Relaxed structures from a DFT study of an adlayer of CH3CH(CH3)O on N/Ti-terminated TiN(100)

They can include metastable forms and reference structures, such as a clean host or a free molecule. Learned potentials proposed many of the starting structures, and made any amorphous part.

A slab (C3H7N48OTi48), relaxed in rev-vdW-DF2 with the first 48 atoms held:
107
Lattice="10.7848 0 0 -4.148 9.9552 0 0 0 25" pbc="T T F"
N 0.01 0 6
Ti 2.084 0.415 6
N 4.158 0.83 6
Ti 6.232 1.244 6
N 8.306 1.659 6
Ti -0.405 2.074 6
N 1.669 2.489 6
Ti 3.743 2.904 6
N 5.817 3.318 6
Ti 7.891 3.733 6
N -0.82 4.148 6
Ti 1.254 4.563 6
N 3.328 4.978 6
Ti 5.402 5.392 6
N 7.476 5.807 6
Ti -1.234 6.222 6
N 0.84 6.637 6
Ti 2.914 7.052 6
N 4.988 7.466 6
Ti 7.062 7.881 6
N -1.649 8.296 6
Ti 0.425 8.711 6
N 2.499 9.126 6
Ti 4.573 9.54 6
Ti 0.01 0 8.115
N 2.084 0.415 8.115
Ti 4.158 0.83 8.115
N 6.232 1.244 8.115
Ti 8.306 1.659 8.115
N -0.405 2.074 8.115
Ti 1.669 2.489 8.115
N 3.743 2.904 8.115
Ti 5.817 3.318 8.115
N 7.891 3.733 8.115
Ti -0.82 4.148 8.115
N 1.254 4.563 8.115
Ti 3.328 4.978 8.115
N 5.402 5.392 8.115
Ti 7.476 5.807 8.115
N -1.234 6.222 8.115
Ti 0.84 6.637 8.115
N 2.914 7.052 8.115
Ti 4.988 7.466 8.115
N 7.062 7.881 8.115
Ti -1.649 8.296 8.115
N 0.425 8.711 8.115
Ti 2.499 9.126 8.115
N 4.573 9.54 8.115
N 0.01 -0.001 10.244
Ti 2.082 0.452 10.218
N 4.155 0.832 10.242
Ti 6.223 1.238 10.22
N 8.311 1.661 10.244
Ti -0.371 2.087 10.22
Ti 3.709 2.892 10.218
N 5.812 3.317 10.245
Ti 7.902 3.741 10.223
N -0.817 4.146 10.239
Ti 1.256 4.524 10.224
N 3.329 4.977 10.242
Ti 5.409 5.397 10.225
N 7.478 5.806 10.241
Ti -1.237 6.209 10.224
N 0.84 6.631 10.243
Ti 2.917 7.058 10.224
N 4.988 7.466 10.243
Ti 7.059 7.872 10.223
N -1.65 8.301 10.245
Ti 0.427 8.721 10.22
N 2.498 9.126 10.24
Ti 4.567 9.534 10.223
N 1.67 2.487 10.283
Ti 0.011 0.002 12.233
Ti 4.155 0.832 12.236
Ti 8.296 1.653 12.227
Ti 5.827 3.322 12.229
Ti -0.818 4.145 12.24
Ti 3.329 4.974 12.233
Ti 7.477 5.807 12.237
Ti 0.84 6.649 12.225
Ti 4.987 7.466 12.238
Ti -1.65 8.288 12.23
Ti 2.497 9.127 12.236
N -0.421 2.067 12.346
N 1.255 4.577 12.347
N 2.084 0.404 12.359
N 6.232 1.246 12.386
N 3.757 2.908 12.352
N 7.89 3.729 12.387
N 5.402 5.39 12.389
N -1.232 6.225 12.387
N 2.912 7.05 12.389
N 7.063 7.883 12.388
N 0.422 8.71 12.385
N 4.573 9.542 12.388
Ti 1.667 2.489 12.586
O 1.627 2.537 14.425
H -0.24 4.567 14.724
H 2.207 5.136 14.985
H -0.845 2.952 15.241
C -0.159 3.775 15.492
C 1.282 3.264 15.576
H 3.306 4.005 15.833
C 2.28 4.4 15.804
H 1.345 2.568 16.438
H -0.48 4.22 16.446
H 2.078 4.923 16.751

A slab (C3H7N48OTi48), relaxed in rev-vdW-DF2 with the first 48 atoms held:
107
Lattice="10.7848 0 0 -4.148 9.9552 0 0 0 25" pbc="T T F"
N 0.01 0 6
Ti 2.084 0.415 6
N 4.158 0.83 6
Ti 6.232 1.244 6
N 8.306 1.659 6
Ti -0.405 2.074 6
N 1.669 2.489 6
Ti 3.743 2.904 6
N 5.817 3.318 6
Ti 7.891 3.733 6
N -0.82 4.148 6
Ti 1.254 4.563 6
N 3.328 4.978 6
Ti 5.402 5.392 6
N 7.476 5.807 6
Ti -1.234 6.222 6
N 0.84 6.637 6
Ti 2.914 7.052 6
N 4.988 7.466 6
Ti 7.062 7.881 6
N -1.649 8.296 6
Ti 0.425 8.711 6
N 2.499 9.126 6
Ti 4.573 9.54 6
Ti 0.01 0 8.115
N 2.084 0.415 8.115
Ti 4.158 0.83 8.115
N 6.232 1.244 8.115
Ti 8.306 1.659 8.115
N -0.405 2.074 8.115
Ti 1.669 2.489 8.115
N 3.743 2.904 8.115
Ti 5.817 3.318 8.115
N 7.891 3.733 8.115
Ti -0.82 4.148 8.115
N 1.254 4.563 8.115
Ti 3.328 4.978 8.115
N 5.402 5.392 8.115
Ti 7.476 5.807 8.115
N -1.234 6.222 8.115
Ti 0.84 6.637 8.115
N 2.914 7.052 8.115
Ti 4.988 7.466 8.115
N 7.062 7.881 8.115
Ti -1.649 8.296 8.115
N 0.425 8.711 8.115
Ti 2.499 9.126 8.115
N 4.573 9.54 8.115
Ti 2.085 0.379 10.221
N 4.158 0.829 10.243
Ti 6.238 1.25 10.224
N 8.307 1.659 10.241
Ti -0.408 2.063 10.222
N 1.67 2.483 10.244
Ti 3.746 2.911 10.224
N 5.817 3.318 10.243
Ti 7.889 3.725 10.224
N -0.82 4.153 10.245
Ti 1.258 4.572 10.22
N 3.327 4.978 10.24
Ti 5.397 5.387 10.224
N 7.477 5.807 10.243
Ti -1.236 6.256 10.218
N 0.837 6.638 10.243
Ti 2.906 7.045 10.22
N 4.993 7.468 10.244
Ti 7.095 7.894 10.221
Ti 0.393 8.699 10.219
N 2.494 9.124 10.245
Ti 4.581 9.548 10.222
N -4.135 9.953 10.241
N -1.648 8.295 10.278
Ti 0.01 0 12.239
Ti 4.157 0.828 12.233
Ti 8.307 1.659 12.238
Ti 1.669 2.498 12.229
Ti 5.818 3.318 12.239
Ti -0.82 4.141 12.23
Ti 3.327 4.978 12.237
Ti 7.477 5.808 12.233
Ti 0.84 6.637 12.237
Ti 4.979 7.462 12.229
Ti 2.505 9.129 12.23
N 2.083 0.432 12.347
N 7.045 7.875 12.346
N 6.231 1.242 12.387
N -0.402 2.076 12.386
N 3.742 2.902 12.389
N 7.893 3.734 12.387
N 1.253 4.561 12.385
N 5.404 5.394 12.389
N -1.232 6.209 12.359
N 2.914 7.053 12.384
N 0.438 8.713 12.36
N 4.572 9.537 12.386
Ti -1.642 8.291 12.55
O -1.773 8.374 14.407
H -3.488 9.51 14.63
C -2.716 8.974 15.251
H 6.85 7.188 15.379
H 2.607 0.822 15.498
C 2.111 0.067 16.128
C 7.337 7.905 16.058
H -2.731 7.355 16.686
H 6.567 8.352 16.704
H 1.381 0.576 16.776
H -1.274 9.543 16.76

A slab (C3H7N48OTi48), relaxed in rev-vdW-DF2 with the first 48 atoms held:
107
Lattice="10.7848 0 0 -4.148 9.9552 0 0 0 25" pbc="T T F"
N 0.01 0 6
Ti 2.084 0.415 6
N 4.158 0.83 6
Ti 6.232 1.244 6
N 8.306 1.659 6
Ti -0.405 2.074 6
N 1.669 2.489 6
Ti 3.743 2.904 6
N 5.817 3.318 6
Ti 7.891 3.733 6
N -0.82 4.148 6
Ti 1.254 4.563 6
N 3.328 4.978 6
Ti 5.402 5.392 6
N 7.476 5.807 6
Ti -1.234 6.222 6
N 0.84 6.637 6
Ti 2.914 7.052 6
N 4.988 7.466 6
Ti 7.062 7.881 6
N -1.649 8.296 6
Ti 0.425 8.711 6
N 2.499 9.126 6
Ti 4.573 9.54 6
Ti 0.01 0 8.115
N 2.084 0.415 8.115
Ti 4.158 0.83 8.115
N 6.232 1.244 8.115
Ti 8.306 1.659 8.115
N -0.405 2.074 8.115
Ti 1.669 2.489 8.115
N 3.743 2.904 8.115
Ti 5.817 3.318 8.115
N 7.891 3.733 8.115
Ti -0.82 4.148 8.115
N 1.254 4.563 8.115
Ti 3.328 4.978 8.115
N 5.402 5.392 8.115
Ti 7.476 5.807 8.115
N -1.234 6.222 8.115
Ti 0.84 6.637 8.115
N 2.914 7.052 8.115
Ti 4.988 7.466 8.115
N 7.062 7.881 8.115
Ti -1.649 8.296 8.115
N 0.425 8.711 8.115
Ti 2.499 9.126 8.115
N 4.573 9.54 8.115
N 0.01 0 10.243
Ti 2.082 0.407 10.224
N 4.157 0.835 10.245
Ti 6.236 1.254 10.22
N 8.305 1.66 10.24
Ti -0.41 2.068 10.224
N 1.669 2.489 10.243
Ti 3.742 2.938 10.218
N 5.815 3.32 10.243
Ti 7.884 3.726 10.22
N -0.814 4.15 10.244
Ti 1.288 4.576 10.221
Ti 5.371 5.38 10.218
N 7.471 5.806 10.245
Ti -1.226 6.229 10.222
N 0.842 6.635 10.241
Ti 2.914 7.016 10.221
N 4.988 7.466 10.243
Ti 7.068 7.886 10.224
N -1.648 8.295 10.241
Ti 0.421 8.7 10.222
N 2.499 9.12 10.244
Ti 4.576 9.548 10.224
N 3.33 4.977 10.278
Ti 0.011 -0.001 12.239
Ti 4.157 0.822 12.23
Ti 8.305 1.66 12.237
Ti 1.67 2.49 12.233
Ti 5.817 3.318 12.237
Ti -0.828 4.144 12.229
Ti 7.483 5.811 12.23
Ti 0.839 6.637 12.239
Ti 4.987 7.465 12.233
Ti -1.648 8.295 12.238
Ti 2.499 9.135 12.229
N 1.238 4.556 12.346
N 2.913 7.069 12.346
N 2.086 0.416 12.387
N 6.231 1.243 12.384
N -0.403 2.076 12.389
N 3.746 2.89 12.36
N 7.892 3.735 12.384
N 5.415 5.395 12.36
N -1.235 6.219 12.386
N 7.061 7.879 12.387
N 0.427 8.713 12.386
N 4.572 9.538 12.389
Ti 3.336 4.972 12.55
O 3.206 5.058 14.407
H 1.494 6.199 14.626
C 2.274 5.677 15.248
H 1.058 3.894 15.432
H 3.453 7.484 15.439
C 1.553 4.627 16.088
C 2.964 6.745 16.092
H 2.277 4.092 16.721
H 0.79 5.089 16.733
H 3.735 6.281 16.726
H 2.243 7.27 16.737

A slab (C3H7N48OTi48), relaxed in rev-vdW-DF2 with the first 48 atoms held:
107
Lattice="10.7848 0 0 -4.148 9.9552 0 0 0 25" pbc="T T F"
N 0.01 0 6
Ti 2.084 0.415 6
N 4.158 0.83 6
Ti 6.232 1.244 6
N 8.306 1.659 6
Ti -0.405 2.074 6
N 1.669 2.489 6
Ti 3.743 2.904 6
N 5.817 3.318 6
Ti 7.891 3.733 6
N -0.82 4.148 6
Ti 1.254 4.563 6
N 3.328 4.978 6
Ti 5.402 5.392 6
N 7.476 5.807 6
Ti -1.234 6.222 6
N 0.84 6.637 6
Ti 2.914 7.052 6
N 4.988 7.466 6
Ti 7.062 7.881 6
N -1.649 8.296 6
Ti 0.425 8.711 6
N 2.499 9.126 6
Ti 4.573 9.54 6
Ti 0.01 0 8.115
N 2.084 0.415 8.115
Ti 4.158 0.83 8.115
N 6.232 1.244 8.115
Ti 8.306 1.659 8.115
N -0.405 2.074 8.115
Ti 1.669 2.489 8.115
N 3.743 2.904 8.115
Ti 5.817 3.318 8.115
N 7.891 3.733 8.115
Ti -0.82 4.148 8.115
N 1.254 4.563 8.115
Ti 3.328 4.978 8.115
N 5.402 5.392 8.115
Ti 7.476 5.807 8.115
N -1.234 6.222 8.115
Ti 0.84 6.637 8.115
N 2.914 7.052 8.115
Ti 4.988 7.466 8.115
N 7.062 7.881 8.115
Ti -1.649 8.296 8.115
N 0.425 8.711 8.115
Ti 2.499 9.126 8.115
N 4.573 9.54 8.115
N 0.009 0.005 10.245
Ti 2.087 0.424 10.22
N 4.157 0.83 10.24
Ti 6.226 1.239 10.224
N 8.306 1.659 10.243
Ti -0.406 2.108 10.218
N 1.667 2.49 10.243
Ti 3.736 2.897 10.22
N 5.823 3.32 10.244
Ti 7.925 3.746 10.221
Ti 1.223 4.551 10.218
N 3.323 4.976 10.245
Ti 5.411 5.4 10.222
N 7.479 5.805 10.241
Ti -1.234 6.186 10.221
N 0.84 6.637 10.243
Ti 2.92 7.057 10.224
N 4.989 7.466 10.241
Ti 7.058 7.87 10.222
N -1.649 8.29 10.244
Ti 0.428 8.718 10.224
N 2.499 9.125 10.243
Ti 4.57 9.533 10.224
N -0.818 4.147 10.278
Ti 4.157 0.83 12.237
Ti 8.307 1.661 12.233
Ti 1.669 2.489 12.237
Ti 5.809 3.314 12.229
Ti 3.335 4.981 12.23
Ti 7.476 5.807 12.239
Ti 0.839 6.636 12.233
Ti 4.989 7.466 12.238
Ti -1.649 8.306 12.229
Ti 2.499 9.125 12.239
Ti -4.139 9.948 12.23
N 7.875 3.727 12.346
N -1.235 6.24 12.346
N 2.083 0.413 12.384
N 6.234 1.246 12.389
N -0.402 2.061 12.36
N 3.744 2.905 12.384
N 1.268 4.565 12.359
N 5.401 5.389 12.386
N 2.913 7.05 12.387
N 7.064 7.883 12.386
N 0.424 8.709 12.389
N 4.575 9.541 12.387
Ti -0.812 4.143 12.55
O -0.94 4.227 14.406
H 8.132 5.366 14.632
C -1.866 4.85 15.252
H -0.691 6.662 15.421
H 7.709 3.066 15.457
C 8.206 3.804 16.104
C -1.171 5.925 16.083
H 8.937 3.275 16.735
H -0.394 5.466 16.713
H -1.888 6.452 16.732
H 7.448 4.268 16.753

A slab (C3H7N48OTi48), relaxed in rev-vdW-DF2 with the first 48 atoms held:
107
Lattice="10.7848 0 0 -4.148 9.9552 0 0 0 25" pbc="T T F"
N 0.01 0 6
Ti 2.084 0.415 6
N 4.158 0.83 6
Ti 6.232 1.244 6
N 8.306 1.659 6
Ti -0.405 2.074 6
N 1.669 2.489 6
Ti 3.743 2.904 6
N 5.817 3.318 6
Ti 7.891 3.733 6
N -0.82 4.148 6
Ti 1.254 4.563 6
N 3.328 4.978 6
Ti 5.402 5.392 6
N 7.476 5.807 6
Ti -1.234 6.222 6
N 0.84 6.637 6
Ti 2.914 7.052 6
N 4.988 7.466 6
Ti 7.062 7.881 6
N -1.649 8.296 6
Ti 0.425 8.711 6
N 2.499 9.126 6
Ti 4.573 9.54 6
Ti 0.01 0 8.115
N 2.084 0.415 8.115
Ti 4.158 0.83 8.115
N 6.232 1.244 8.115
Ti 8.306 1.659 8.115
N -0.405 2.074 8.115
Ti 1.669 2.489 8.115
N 3.743 2.904 8.115
Ti 5.817 3.318 8.115
N 7.891 3.733 8.115
Ti -0.82 4.148 8.115
N 1.254 4.563 8.115
Ti 3.328 4.978 8.115
N 5.402 5.392 8.115
Ti 7.476 5.807 8.115
N -1.234 6.222 8.115
Ti 0.84 6.637 8.115
N 2.914 7.052 8.115
Ti 4.988 7.466 8.115
N 7.062 7.881 8.115
Ti -1.649 8.296 8.115
N 0.425 8.711 8.115
Ti 2.499 9.126 8.115
N 4.573 9.54 8.115
N 0.01 0 10.243
Ti 2.08 0.45 10.221
N 4.155 0.832 10.242
Ti 6.224 1.238 10.221
N 8.311 1.661 10.245
Ti -0.371 2.084 10.221
Ti 3.711 2.893 10.219
N 5.812 3.317 10.245
Ti 7.899 3.74 10.221
N -0.816 4.146 10.241
Ti 1.257 4.529 10.219
N 3.329 4.979 10.245
Ti 5.409 5.398 10.223
N 7.478 5.807 10.24
Ti -1.237 6.212 10.221
N 0.84 6.632 10.245
Ti 2.916 7.06 10.223
N 4.988 7.466 10.243
Ti 7.059 7.875 10.224
N -1.65 8.302 10.245
Ti 0.428 8.72 10.221
N 2.498 9.127 10.24
Ti 4.568 9.536 10.224
N 1.67 2.49 10.278
Ti 0.01 0 12.238
Ti 4.156 0.831 12.235
Ti 8.296 1.656 12.229
Ti 5.824 3.321 12.231
Ti -0.818 4.147 12.234
Ti 3.328 4.978 12.236
Ti 7.478 5.806 12.237
Ti 0.84 6.645 12.231
Ti 4.987 7.466 12.239
Ti -1.648 8.286 12.229
Ti 2.497 9.127 12.237
N 2.087 0.398 12.347
N -0.422 2.07 12.346
N 6.232 1.247 12.385
N 3.755 2.91 12.36
N 7.891 3.731 12.386
N 1.255 4.577 12.359
N 5.402 5.392 12.387
N -1.232 6.223 12.385
N 2.913 7.051 12.387
N 7.063 7.882 12.388
N 0.423 8.71 12.386
N 4.573 9.542 12.388
Ti 1.675 2.497 12.55
O 1.59 2.373 14.407
H 0.442 0.668 14.639
C 0.957 1.457 15.256
H -0.85 2.643 15.403
H 2.735 0.242 15.484
C 1.994 0.748 16.122
C -0.12 2.165 16.074
H 10.13 1.457 16.726
H 0.339 2.946 16.699
H 2.521 1.481 16.75
H -2.627 9.952 16.773

A slab (C6H14N48O2Ti48), relaxed in rev-vdW-DF2 with the first 48 atoms held:
118
Lattice="10.7848 0 0 -4.148 9.9552 0 0 0 25" pbc="T T F"
N 0.01 0 6
Ti 2.084 0.415 6
N 4.158 0.83 6
Ti 6.232 1.244 6
N 8.306 1.659 6
Ti -0.405 2.074 6
N 1.669 2.489 6
Ti 3.743 2.904 6
N 5.817 3.318 6
Ti 7.891 3.733 6
N -0.82 4.148 6
Ti 1.254 4.563 6
N 3.328 4.978 6
Ti 5.402 5.392 6
N 7.476 5.807 6
Ti -1.234 6.222 6
N 0.84 6.637 6
Ti 2.914 7.052 6
N 4.988 7.466 6
Ti 7.062 7.881 6
N -1.649 8.296 6
Ti 0.425 8.711 6
N 2.499 9.126 6
Ti 4.573 9.54 6
Ti 0.01 0 8.115
N 2.084 0.415 8.115
Ti 4.158 0.83 8.115
N 6.232 1.244 8.115
Ti 8.306 1.659 8.115
N -0.405 2.074 8.115
Ti 1.669 2.489 8.115
N 3.743 2.904 8.115
Ti 5.817 3.318 8.115
N 7.891 3.733 8.115
Ti -0.82 4.148 8.115
N 1.254 4.563 8.115
Ti 3.328 4.978 8.115
N 5.402 5.392 8.115
Ti 7.476 5.807 8.115
N -1.234 6.222 8.115
Ti 0.84 6.637 8.115
N 2.914 7.052 8.115
Ti 4.988 7.466 8.115
N 7.062 7.881 8.115
Ti -1.649 8.296 8.115
N 0.425 8.711 8.115
Ti 2.499 9.126 8.115
N 4.573 9.54 8.115
N 0.008 0 10.242
Ti 2.071 0.451 10.22
N 4.161 0.833 10.242
Ti 6.258 1.252 10.22
Ti -0.402 2.071 10.228
Ti 3.716 2.898 10.219
N 5.814 3.315 10.244
Ti 7.901 3.699 10.218
N -0.817 4.146 10.241
Ti 1.264 4.527 10.218
N 3.329 4.978 10.243
Ti 5.405 5.386 10.222
N 7.478 5.8 10.241
Ti -1.234 6.218 10.22
N 0.841 6.63 10.245
Ti 2.913 7.053 10.224
N 4.987 7.473 10.245
Ti 7.062 7.887 10.223
N -1.651 8.304 10.24
Ti 0.422 8.717 10.222
N 2.5 9.127 10.242
Ti 4.568 9.574 10.222
N 8.311 1.659 10.274
N 1.665 2.49 10.278
Ti 0.013 -0.001 12.242
Ti 4.147 0.828 12.227
Ti 5.826 3.324 12.23
Ti -0.819 4.148 12.23
Ti 3.328 4.975 12.234
Ti 7.477 5.817 12.227
Ti 0.841 6.646 12.231
Ti 4.987 7.458 12.232
Ti -1.646 8.283 12.225
Ti 2.498 9.127 12.234
N 2.09 0.404 12.342
N 6.218 1.244 12.349
N -0.408 2.074 12.323
N 3.754 2.906 12.349
N 7.888 3.748 12.347
N 1.254 4.572 12.357
N 5.403 5.392 12.386
N -1.232 6.221 12.385
N 2.914 7.051 12.386
N 7.063 7.88 12.384
N 0.424 8.711 12.387
N 4.576 9.529 12.361
Ti 8.307 1.654 12.546
Ti 1.669 2.491 12.594
O 8.228 1.725 14.404
O 1.634 2.419 14.421
H -3.309 9.73 14.71
H 6.536 2.849 14.779
H 3.273 0.344 15.039
H 10.343 0.96 15.182
H 8.558 4.245 15.175
C 7.415 2.408 15.321
C 0.531 0.528 15.461
C 1.6 1.617 15.578
C 2.991 1.044 15.846
H 6.314 0.62 15.858
H 3.736 1.85 15.888
C 8.197 3.557 15.954
C 6.876 1.424 16.356
H 1.324 2.278 16.426
H -3.735 9.948 16.417
H 9.07 3.162 16.498
H 7.569 4.125 16.658
H 3.018 0.491 16.797
H 7.713 0.971 16.909
H 6.208 1.925 17.073

A slab (C6H14N48O2Ti48), relaxed in rev-vdW-DF2 with the first 48 atoms held:
118
Lattice="10.7848 0 0 -4.148 9.9552 0 0 0 25" pbc="T T F"
N 0.01 0 6
Ti 2.084 0.415 6
N 4.158 0.83 6
Ti 6.232 1.244 6
N 8.306 1.659 6
Ti -0.405 2.074 6
N 1.669 2.489 6
Ti 3.743 2.904 6
N 5.817 3.318 6
Ti 7.891 3.733 6
N -0.82 4.148 6
Ti 1.254 4.563 6
N 3.328 4.978 6
Ti 5.402 5.392 6
N 7.476 5.807 6
Ti -1.234 6.222 6
N 0.84 6.637 6
Ti 2.914 7.052 6
N 4.988 7.466 6
Ti 7.062 7.881 6
N -1.649 8.296 6
Ti 0.425 8.711 6
N 2.499 9.126 6
Ti 4.573 9.54 6
Ti 0.01 0 8.115
N 2.084 0.415 8.115
Ti 4.158 0.83 8.115
N 6.232 1.244 8.115
Ti 8.306 1.659 8.115
N -0.405 2.074 8.115
Ti 1.669 2.489 8.115
N 3.743 2.904 8.115
Ti 5.817 3.318 8.115
N 7.891 3.733 8.115
Ti -0.82 4.148 8.115
N 1.254 4.563 8.115
Ti 3.328 4.978 8.115
N 5.402 5.392 8.115
Ti 7.476 5.807 8.115
N -1.234 6.222 8.115
Ti 0.84 6.637 8.115
N 2.914 7.052 8.115
Ti 4.988 7.466 8.115
N 7.062 7.881 8.115
Ti -1.649 8.296 8.115
N 0.425 8.711 8.115
Ti 2.499 9.126 8.115
N 4.573 9.54 8.115
N 0.008 0 10.242
Ti 2.071 0.451 10.22
N 4.161 0.833 10.242
Ti 6.258 1.252 10.22
Ti -0.402 2.071 10.228
Ti 3.716 2.898 10.219
N 5.814 3.315 10.244
Ti 7.901 3.699 10.218
N -0.817 4.146 10.241
Ti 1.264 4.527 10.218
N 3.329 4.978 10.243
Ti 5.405 5.386 10.222
N 7.478 5.8 10.241
Ti -1.234 6.218 10.22
N 0.841 6.63 10.245
Ti 2.914 7.053 10.224
N 4.987 7.473 10.245
Ti 7.062 7.887 10.223
N -1.651 8.304 10.24
Ti 0.422 8.717 10.222
N 2.5 9.127 10.242
Ti 4.568 9.574 10.222
N 8.311 1.659 10.274
N 1.665 2.49 10.278
Ti 0.013 -0.001 12.242
Ti 4.148 0.828 12.227
Ti 5.826 3.324 12.23
Ti -0.819 4.148 12.23
Ti 3.328 4.975 12.234
Ti 7.477 5.817 12.227
Ti 0.841 6.646 12.231
Ti 4.987 7.458 12.232
Ti -1.646 8.283 12.225
Ti 2.498 9.127 12.234
N 2.09 0.404 12.341
N 6.218 1.244 12.349
N -0.407 2.074 12.323
N 3.754 2.906 12.349
N 7.888 3.748 12.347
N 1.254 4.572 12.357
N 5.404 5.392 12.386
N -1.232 6.221 12.385
N 2.914 7.051 12.386
N 7.063 7.88 12.384
N 0.424 8.711 12.387
N 4.576 9.529 12.361
Ti 8.307 1.654 12.546
Ti 1.669 2.49 12.594
O 8.23 1.727 14.405
O 1.634 2.417 14.421
H -3.306 9.726 14.706
H 6.547 2.863 14.78
H 3.275 0.343 15.035
H 10.345 0.954 15.178
H 8.58 4.248 15.164
C 7.425 2.419 15.321
C 0.533 0.523 15.457
C 1.6 1.613 15.576
C 2.992 1.04 15.844
H 6.317 0.638 15.869
H 3.737 1.848 15.887
C 8.217 3.565 15.947
C 6.884 1.442 16.362
H 1.324 2.272 16.425
H -3.733 9.941 16.412
H 9.09 3.166 16.488
H 7.596 4.14 16.651
H 3.019 0.485 16.794
H 7.72 0.987 16.916
H 6.22 1.95 17.078

A slab (C6H14N48O2Ti48), relaxed in rev-vdW-DF2 with the first 48 atoms held:
118
Lattice="10.7848 0 0 -4.148 9.9552 0 0 0 25" pbc="T T F"
N 0.01 0 6
Ti 2.084 0.415 6
N 4.158 0.83 6
Ti 6.232 1.244 6
N 8.306 1.659 6
Ti -0.405 2.074 6
N 1.669 2.489 6
Ti 3.743 2.904 6
N 5.817 3.318 6
Ti 7.891 3.733 6
N -0.82 4.148 6
Ti 1.254 4.563 6
N 3.328 4.978 6
Ti 5.402 5.392 6
N 7.476 5.807 6
Ti -1.234 6.222 6
N 0.84 6.637 6
Ti 2.914 7.052 6
N 4.988 7.466 6
Ti 7.062 7.881 6
N -1.649 8.296 6
Ti 0.425 8.711 6
N 2.499 9.126 6
Ti 4.573 9.54 6
Ti 0.01 0 8.115
N 2.084 0.415 8.115
Ti 4.158 0.83 8.115
N 6.232 1.244 8.115
Ti 8.306 1.659 8.115
N -0.405 2.074 8.115
Ti 1.669 2.489 8.115
N 3.743 2.904 8.115
Ti 5.817 3.318 8.115
N 7.891 3.733 8.115
Ti -0.82 4.148 8.115
N 1.254 4.563 8.115
Ti 3.328 4.978 8.115
N 5.402 5.392 8.115
Ti 7.476 5.807 8.115
N -1.234 6.222 8.115
Ti 0.84 6.637 8.115
N 2.914 7.052 8.115
Ti 4.988 7.466 8.115
N 7.062 7.881 8.115
Ti -1.649 8.296 8.115
N 0.425 8.711 8.115
Ti 2.499 9.126 8.115
N 4.573 9.54 8.115
N 0.011 0.001 10.239
Ti 2.08 0.447 10.223
N 4.156 0.827 10.241
Ti 6.223 1.245 10.222
N 8.312 1.661 10.245
Ti -0.368 2.08 10.22
Ti 3.707 2.901 10.217
N 5.81 3.318 10.242
Ti 7.896 3.735 10.22
N -0.818 4.146 10.243
Ti 1.254 4.56 10.231
N 3.327 4.981 10.244
Ti 5.399 5.392 10.221
N 7.484 5.809 10.241
Ti -1.197 6.223 10.219
Ti 2.878 7.048 10.219
N 4.981 7.465 10.245
Ti 7.068 7.882 10.223
N -1.647 8.301 10.239
Ti 0.43 8.687 10.219
N 2.499 9.127 10.243
Ti 4.574 9.541 10.224
N 1.668 2.495 10.278
N 0.842 6.633 10.275
Ti 0.011 0.001 12.234
Ti 4.157 0.843 12.23
Ti 8.296 1.655 12.23
Ti 5.827 3.324 12.227
Ti -0.82 4.145 12.236
Ti 3.328 4.977 12.233
Ti 7.467 5.804 12.227
Ti 4.995 7.47 12.232
Ti -1.647 8.282 12.22
Ti 2.499 9.128 12.235
N 2.087 0.405 12.338
N 3.757 2.909 12.348
N 1.256 4.555 12.336
N -1.247 6.219 12.346
N 6.232 1.248 12.386
N -0.418 2.071 12.351
N 7.891 3.733 12.385
N 5.402 5.394 12.385
N 2.925 7.057 12.358
N 7.064 7.88 12.387
N 0.423 8.723 12.351
N 4.573 9.542 12.387
Ti 1.671 2.483 12.594
Ti 0.845 6.652 12.562
O 1.7 2.405 14.43
O 0.766 6.57 14.408
H 3.462 0.288 14.759
H -0.377 4.895 14.794
H -3.167 9.739 14.826
H -1.762 6.938 15.145
C 0.063 5.777 15.329
H 4.074 1.845 15.423
H -0.149 0.939 15.606
C 3.341 1.036 15.565
C 1.919 1.602 15.564
C 0.859 0.502 15.656
H 1.823 4.66 15.89
C -1.081 6.586 15.936
C 1.03 5.24 16.381
H 3.565 0.526 16.514
H 1.812 2.256 16.454
H -0.678 7.464 16.464
H -1.663 5.98 16.649
H -3.196 9.895 16.597
H 1.485 6.078 16.931
H 0.509 4.587 17.097
